Relaxed crystal structures

BaRh4As12 (Im-3), relaxed in r2SCAN:
{"group": "Im-3", "cell": {"a": 8.627}, "sites": [["Ba", "2a", 0, 0, 0], ["Rh", "8c", 0.25, 0.25, 0.25], ["As", "24g", 0, 0.1494, 0.3536]]}

BaTc4Sb12 (Im-3), relaxed in r2SCAN:
{"group": "Im-3", "cell": {"a": 9.515}, "sites": [["Ba", "2a", 0, 0, 0], ["Tc", "8c", 0.25, 0.25, 0.25], ["Sb", "24g", 0, 0.1585, 0.3429]]}

Li12BaSr4 (P-6m2), relaxed in r2SCAN:
{"group": "P-6m2", "cell": {"a": 6.566, "c": 14.994}, "sites": [["Ba", "1a", 0, 0, 0], ["Sr", "2g", 0, 0, 0.2788], ["Sr", "2h", "1/3", "2/3", 0.3664], ["Li", "1c", "1/3", "2/3", 0], ["Li", "6n", 0.5046, 0.4954, 0.1526], ["Li", "2i", "2/3", "1/3", 0.3255], ["Li", "3k", 0.8313, 0.1687, 0.5]]}

Li12BaCa4 (P-6m2), relaxed in r2SCAN:
{"group": "P-6m2", "cell": {"a": 6.289, "c": 14.759}, "sites": [["Ba", "1a", 0, 0, 0], ["Ca", "2g", 0, 0, 0.2859], ["Ca", "2h", "1/3", "2/3", 0.3714], ["Li", "1c", "1/3", "2/3", 0], ["Li", "6n", 0.5011, 0.4989, 0.1638], ["Li", "2i", "2/3", "1/3", 0.3312], ["Li", "3k", 0.8345, 0.1655, 0.5]]}

Na12BaSr4 (P-6m2), relaxed in r2SCAN:
{"group": "P-6m2", "cell": {"a": 7.252, "c": 16.653}, "sites": [["Ba", "1a", 0, 0, 0], ["Sr", "2g", 0, 0, 0.2794], ["Sr", "2h", "1/3", "2/3", 0.3689], ["Na", "1c", "1/3", "2/3", 0], ["Na", "6n", 0.5031, 0.4969, 0.1568], ["Na", "2i", "2/3", "1/3", 0.3305], ["Na", "3k", 0.8381, 0.1619, 0.5]]}

Cs4K12Ba (P-6m2), relaxed in r2SCAN:
{"group": "P-6m2", "cell": {"a": 9.17, "c": 20.75}, "sites": [["Ba", "1a", 0, 0, 0], ["Cs", "2g", 0, 0, 0.2645], ["Cs", "2h", "1/3", "2/3", 0.3615], ["K", "1c", "1/3", "2/3", 0], ["K", "6n", 0.5084, 0.4916, 0.1375], ["K", "2i", "2/3", "1/3", 0.3232], ["K", "3k", 0.8371, 0.1629, 0.5]]}

Cs4Na12Ba (P-6m2), relaxed in r2SCAN:
{"group": "P-6m2", "cell": {"a": 7.824, "c": 17.589}, "sites": [["Ba", "1a", 0, 0, 0], ["Cs", "2g", 0, 0, 0.2689], ["Cs", "2h", "1/3", "2/3", 0.3557], ["Na", "1c", "1/3", "2/3", 0], ["Na", "6n", 0.5135, 0.4865, 0.1276], ["Na", "2i", "2/3", "1/3", 0.3167], ["Na", "3k", 0.8305, 0.1695, 0.5]]}

K4Na12Ba (P-6m2), relaxed in r2SCAN:
{"group": "P-6m2", "cell": {"a": 7.377, "c": 17.629}, "sites": [["Ba", "1a", 0, 0, 0], ["K", "2g", 0, 0, 0.2762], ["K", "2h", "1/3", "2/3", 0.3676], ["Na", "1c", "1/3", "2/3", 0], ["Na", "6n", 0.5045, 0.4955, 0.1489], ["Na", "2i", "2/3", "1/3", 0.326], ["Na", "3k", 0.8343, 0.1657, 0.5]]}
